Relaxed structures: InSe on ZnPS3

In the stack, the two sheets are strained by up to about 3% to share a cell.

The stack (In18P8S24Se18Zn8), relaxed in r2SCAN+rVV10:
76
Lattice="11.9594 0 0 -5.9797 10.3571 0 0 0 26.0647" pbc="T T F"
S 1.962 0 7.006
S 7.941 0.002 7.006
S -0.983 1.702 7.006
S 4.995 1.702 7.008
S 2.007 3.48 7.006
S 7.987 3.478 7.007
S -1.028 5.18 7.005
S 4.951 5.18 7.007
S 2.006 6.881 7.005
S 7.984 6.879 7.006
S -0.985 8.659 7.005
S 4.995 8.658 7.005
P 5.977 0.001 7.511
P 11.957 0.001 7.509
P -2.991 5.18 7.51
P 2.987 5.181 7.511
Zn 2.986 1.727 8.589
Zn 8.968 1.727 8.59
Zn -0.003 3.455 8.59
Zn 5.977 3.454 8.588
Zn -0.002 6.907 8.588
Zn 5.976 6.907 8.59
Zn -2.992 8.631 8.59
Zn 2.985 8.632 8.589
P 5.977 0 9.699
P 11.956 0.001 9.697
P -2.991 5.18 9.698
P 2.985 5.183 9.7
S 4.013 0.001 10.202
S 9.988 0.011 10.186
S 0.987 1.7 10.189
S 6.957 1.702 10.199
S -2.007 3.48 10.201
S 3.968 3.483 10.193
S 1.017 5.176 10.193
S 7.003 5.175 10.191
S -2.014 6.891 10.185
S 3.972 6.884 10.199
S 0.986 8.65 10.183
S 6.953 8.653 10.195
Se 0.306 2.476 13.719
Se 4.298 2.466 13.717
Se 8.285 2.474 13.713
Se -1.683 5.917 13.717
Se 2.307 5.925 13.715
Se 6.285 5.927 13.719
Se -3.673 9.379 13.713
Se 0.305 9.382 13.72
Se 4.298 9.371 13.718
In 0.31 0.17 15.005
In 4.295 0.17 15.011
In 8.285 0.172 15.004
In -1.685 3.621 15.009
In 2.305 3.622 15.005
In 6.289 3.622 15.005
In -3.676 7.075 15.004
In 0.309 7.073 15.003
In 4.298 7.076 15.01
In 0.307 0.17 17.788
In 4.296 0.17 17.789
In 8.285 0.171 17.788
In -1.684 3.623 17.788
In 2.305 3.621 17.789
In 6.29 3.621 17.789
In -3.676 7.075 17.787
In 0.31 7.074 17.788
In 4.296 7.077 17.789
Se 0.31 2.472 19.077
Se 4.297 2.472 19.078
Se 8.283 2.471 19.078
Se -1.683 5.925 19.077
Se 2.302 5.923 19.077
Se 6.291 5.924 19.076
Se -3.678 9.376 19.077
Se 0.31 9.376 19.076
Se 4.297 9.377 19.08
